Relaxed structures from a DFT study of SiH3SiH2 adsorbed on Si-terminated tetragonal MoSi2(112) precovered with 19.4 Mo per nm²

They can include metastable forms and reference structures, such as a clean host or a free molecule. Learned potentials proposed many of the starting structures, and made any amorphous part.

A slab (H5Mo48Si62), relaxed in rev-vdW-DF2 with the first 48 atoms held:
115
Lattice="12.8556 0 0 -3.222 9.6417 0 0 0 27.5" pbc="T T F"
Si 3.178 3.18 6
Si 9.606 3.18 6
Si -0.039 6.394 6
Si 6.389 6.394 6
Si 3.172 9.608 6
Si 9.6 9.608 6
Si 5.609 2.397 6.673
Si 12.036 2.397 6.673
Si 2.392 5.611 6.673
Si 8.82 5.611 6.673
Si -0.825 8.825 6.673
Si 5.603 8.825 6.673
Mo 1.581 1.583 7.321
Mo 8.009 1.583 7.321
Mo 4.793 4.797 7.321
Mo 11.22 4.797 7.321
Mo 1.576 8.011 7.321
Mo 8.004 8.011 7.321
Si 3.982 0.769 7.968
Si 10.41 0.769 7.968
Si 0.765 3.983 7.968
Si 7.193 3.983 7.968
Si 3.977 7.197 7.968
Si 10.404 7.197 7.968
Si 3.196 3.199 8.641
Si 9.624 3.199 8.641
Si -0.02 6.413 8.641
Si 6.407 6.413 8.641
Si 3.191 9.627 8.641
Si 9.619 9.627 8.641
Mo 5.597 2.385 9.289
Mo 12.024 2.385 9.289
Mo 2.38 5.599 9.289
Mo 8.808 5.599 9.289
Mo -0.836 8.813 9.289
Mo 5.591 8.813 9.289
Si 1.57 1.571 9.937
Si 7.997 1.571 9.937
Si 4.781 4.785 9.937
Si 11.209 4.785 9.937
Si 1.564 7.999 9.937
Si 7.992 7.999 9.937
Si 4 0.787 10.609
Si 10.428 0.787 10.609
Si 0.784 4.001 10.609
Si 7.212 4.001 10.609
Si 3.995 7.215 10.609
Si 10.423 7.215 10.609
Mo 3.184 3.188 11.277
Mo 9.612 3.187 11.268
Mo -0.028 6.404 11.281
Mo 6.39 6.403 11.254
Mo 3.186 9.604 11.28
Mo 9.609 9.625 11.271
Si 5.599 2.37 11.897
Si 12.016 2.389 11.933
Si 2.367 5.591 11.945
Si 8.799 5.607 11.895
Si -0.832 8.813 11.934
Si 5.58 8.8 11.918
Si 8.008 8.026 12.519
Si 1.586 1.604 12.595
Si 8.022 1.564 12.581
Si 4.807 4.782 12.565
Si 11.218 4.818 12.55
Si 1.591 8.028 12.601
Mo 7.221 3.999 13.15
Mo 4.009 0.797 13.224
Mo 10.432 0.8 13.226
Mo 0.768 4.009 13.241
Mo 3.999 7.186 13.247
Mo 10.405 7.243 13.217
Si -0.004 0.007 13.932
Si 3.182 3.227 13.931
Si 9.572 3.17 13.935
Si 6.376 6.396 13.943
Si -0.018 6.426 14.003
Si 3.215 9.563 14.005
Si 5.843 2.35 14.503
Si 8.78 5.742 14.511
Si -0.813 8.848 14.629
Si 5.609 8.806 14.571
Si 11.985 2.509 14.681
Si 2.43 5.632 14.7
Mo 11.118 4.941 15.107
Mo 8.007 8.112 15.08
Mo 8.118 1.467 15.249
Mo 1.495 1.7 15.23
Mo 4.978 4.679 15.162
Mo 1.582 8.077 15.196
Mo 7.671 3.972 15.926
Mo 3.947 1.538 15.971
Mo 10.548 0.752 16.057
Mo 0.759 4.186 16.121
Mo 4.286 7.007 16.071
Mo 10.288 7.275 16.168
Mo 7.257 6.262 16.649
Mo 0.215 0.052 16.714
Mo 10.228 3.145 16.659
Mo 3.106 4.162 16.804
Mo -0.2 6.575 16.781
Mo 3.035 9.556 16.866
Mo 5.914 2.571 17.038
Mo 5.612 8.761 17.15
Mo -0.343 9.031 17.179
Mo -0.318 2.293 17.413
Mo 2.245 6.489 17.428
Mo 9.528 5.429 17.528
Si 4.584 0.766 18.507
H 5.265 7.957 18.865
Si 3.647 8.302 18.868
H -0.066 9.536 18.91
H 2.941 6.792 19.13
H 4.633 1.229 19.938
H 3.555 8.617 20.332

A slab (H5Mo48Si62), relaxed in rev-vdW-DF2 with the first 48 atoms held:
115
Lattice="12.8556 0 0 -3.222 9.6417 0 0 0 27.5" pbc="T T F"
Si 3.178 3.18 6
Si 9.606 3.18 6
Si -0.039 6.394 6
Si 6.389 6.394 6
Si 3.172 9.608 6
Si 9.6 9.608 6
Si 5.609 2.397 6.673
Si 12.036 2.397 6.673
Si 2.392 5.611 6.673
Si 8.82 5.611 6.673
Si -0.825 8.825 6.673
Si 5.603 8.825 6.673
Mo 1.581 1.583 7.321
Mo 8.009 1.583 7.321
Mo 4.793 4.797 7.321
Mo 11.22 4.797 7.321
Mo 1.576 8.011 7.321
Mo 8.004 8.011 7.321
Si 3.982 0.769 7.968
Si 10.41 0.769 7.968
Si 0.765 3.983 7.968
Si 7.193 3.983 7.968
Si 3.977 7.197 7.968
Si 10.404 7.197 7.968
Si 3.196 3.199 8.641
Si 9.624 3.199 8.641
Si -0.02 6.413 8.641
Si 6.407 6.413 8.641
Si 3.191 9.627 8.641
Si 9.619 9.627 8.641
Mo 5.597 2.385 9.289
Mo 12.024 2.385 9.289
Mo 2.38 5.599 9.289
Mo 8.808 5.599 9.289
Mo -0.836 8.813 9.289
Mo 5.591 8.813 9.289
Si 1.57 1.571 9.937
Si 7.997 1.571 9.937
Si 4.781 4.785 9.937
Si 11.209 4.785 9.937
Si 1.564 7.999 9.937
Si 7.992 7.999 9.937
Si 4 0.787 10.609
Si 10.428 0.787 10.609
Si 0.784 4.001 10.609
Si 7.212 4.001 10.609
Si 3.995 7.215 10.609
Si 10.423 7.215 10.609
Mo 3.188 3.185 11.282
Mo 9.609 3.188 11.266
Mo -0.026 6.406 11.288
Mo 6.392 6.402 11.255
Mo 3.182 9.605 11.279
Mo 9.606 9.623 11.273
Si 5.602 2.37 11.907
Si 12.013 2.387 11.934
Si 2.37 5.588 11.938
Si 8.801 5.602 11.909
Si -0.846 8.812 11.94
Si 5.588 8.806 11.908
Si 8.012 8.023 12.532
Si 1.574 1.601 12.592
Si 8.025 1.567 12.583
Si 4.815 4.783 12.562
Si 11.216 4.814 12.551
Si 1.594 8.026 12.577
Mo 4.009 0.789 13.218
Mo 10.424 0.802 13.222
Mo 0.767 4.013 13.229
Mo 7.235 3.992 13.18
Mo 4.002 7.192 13.234
Mo 10.407 7.235 13.227
Si 3.209 3.192 13.95
Si 9.567 3.167 13.948
Si 6.397 6.407 13.913
Si 12.832 0 13.957
Si -0.022 6.421 13.988
Si 3.2 9.581 13.962
Si 5.794 2.364 14.528
Si 5.614 8.798 14.548
Si 8.773 5.679 14.584
Si 11.969 2.462 14.678
Si 2.459 5.647 14.663
Si -0.806 8.815 14.667
Mo 5.026 4.706 15.147
Mo 11.131 4.899 15.102
Mo 8.005 8.094 15.099
Mo 1.505 1.685 15.212
Mo 1.633 8.041 15.197
Mo 8.074 1.443 15.261
Mo 3.935 1.196 15.926
Mo 7.542 3.904 16.021
Mo 10.573 0.743 16.094
Mo 0.71 4.165 16.058
Mo 4.295 6.998 16.079
Mo 10.319 7.28 16.141
Mo 3.105 3.931 16.619
Mo 7.207 6.259 16.634
Mo 10.142 3.131 16.655
Mo 0.253 0.094 16.76
Mo -0.207 6.554 16.796
Mo 3.092 9.528 16.763
Mo 5.717 2.385 17.134
Mo 5.498 8.887 17.082
Mo 2.163 6.338 17.298
Mo -0.373 9.022 17.276
Mo -0.255 2.374 17.48
Mo 9.494 5.398 17.465
Si 3.457 2.798 18.828
H 4.935 2.111 18.911
Si 1.75 1.091 18.956
H -0.207 9.414 19.015
H 0.465 2.361 19.137
H 3.565 3.487 20.167
H 1.42 0.715 20.372

A slab (H5Mo48Si62), relaxed in rev-vdW-DF2 with the first 48 atoms held:
115
Lattice="12.8556 0 0 -3.222 9.6417 0 0 0 27.5" pbc="T T F"
Si 3.178 3.18 6
Si 9.606 3.18 6
Si -0.039 6.394 6
Si 6.389 6.394 6
Si 3.172 9.608 6
Si 9.6 9.608 6
Si 5.609 2.397 6.673
Si 12.036 2.397 6.673
Si 2.392 5.611 6.673
Si 8.82 5.611 6.673
Si -0.825 8.825 6.673
Si 5.603 8.825 6.673
Mo 1.581 1.583 7.321
Mo 8.009 1.583 7.321
Mo 4.793 4.797 7.321
Mo 11.22 4.797 7.321
Mo 1.576 8.011 7.321
Mo 8.004 8.011 7.321
Si 3.982 0.769 7.968
Si 10.41 0.769 7.968
Si 0.765 3.983 7.968
Si 7.193 3.983 7.968
Si 3.977 7.197 7.968
Si 10.404 7.197 7.968
Si 3.196 3.199 8.641
Si 9.624 3.199 8.641
Si -0.02 6.413 8.641
Si 6.407 6.413 8.641
Si 3.191 9.627 8.641
Si 9.619 9.627 8.641
Mo 5.597 2.385 9.289
Mo 12.024 2.385 9.289
Mo 2.38 5.599 9.289
Mo 8.808 5.599 9.289
Mo -0.836 8.813 9.289
Mo 5.591 8.813 9.289
Si 1.57 1.571 9.937
Si 7.997 1.571 9.937
Si 4.781 4.785 9.937
Si 11.209 4.785 9.937
Si 1.564 7.999 9.937
Si 7.992 7.999 9.937
Si 4 0.787 10.609
Si 10.428 0.787 10.609
Si 0.784 4.001 10.609
Si 7.212 4.001 10.609
Si 3.995 7.215 10.609
Si 10.423 7.215 10.609
Mo 3.186 3.191 11.27
Mo 9.611 3.187 11.27
Mo -0.03 6.405 11.276
Mo 6.396 6.401 11.258
Mo 3.182 9.604 11.279
Mo 9.609 9.626 11.272
Si 5.594 2.375 11.907
Si 12.017 2.392 11.929
Si 2.372 5.591 11.948
Si 8.8 5.605 11.914
Si -0.843 8.808 11.95
Si 5.592 8.801 11.916
Si 8.01 8.02 12.534
Si 1.591 1.61 12.577
Si 8.026 1.565 12.575
Si 4.81 4.784 12.57
Si 11.221 4.819 12.553
Si 1.578 8.017 12.572
Mo 3.994 0.807 13.223
Mo 10.434 0.795 13.212
Mo 0.771 4.014 13.23
Mo 7.227 3.989 13.175
Mo 4.02 7.182 13.24
Mo 10.399 7.233 13.23
Si -0.007 0.022 13.918
Si 9.57 3.175 13.94
Si 6.396 6.403 13.934
Si 3.182 9.57 13.892
Si 3.21 3.222 13.953
Si -0.028 6.41 14.007
Si 5.777 2.372 14.531
Si 8.788 5.7 14.581
Si 5.617 8.804 14.595
Si 11.997 2.513 14.67
Si 2.485 5.656 14.702
Si -0.872 8.874 14.722
Mo 11.13 4.908 15.111
Mo 1.515 8.072 15.13
Mo 8.034 8.11 15.105
Mo 8.078 1.48 15.201
Mo 1.523 1.733 15.19
Mo 4.994 4.703 15.171
Mo 10.535 0.757 16.036
Mo 3.978 1.313 15.998
Mo 7.558 3.92 16.005
Mo 0.819 4.193 16.089
Mo 4.314 7.077 16.111
Mo 10.305 7.276 16.196
Mo 3.16 9.485 16.547
Mo 10.158 3.132 16.642
Mo 7.22 6.293 16.643
Mo 0.301 0.076 16.651
Mo 3.167 4.047 16.737
Mo -0.27 6.477 16.79
Mo 5.957 2.381 17.152
Mo 5.668 8.912 17.224
Mo -0.325 2.282 17.348
Mo 2.184 6.564 17.324
Mo 0.023 8.94 17.269
Mo 9.487 5.385 17.494
Si 6.871 0.36 18.883
H 0.489 9.577 18.927
H 2.729 6.951 19.026
H 8.409 0.014 19.138
H 6.647 1.924 19.089
Si 1.814 8.446 19.078
H 1.444 8.169 20.505
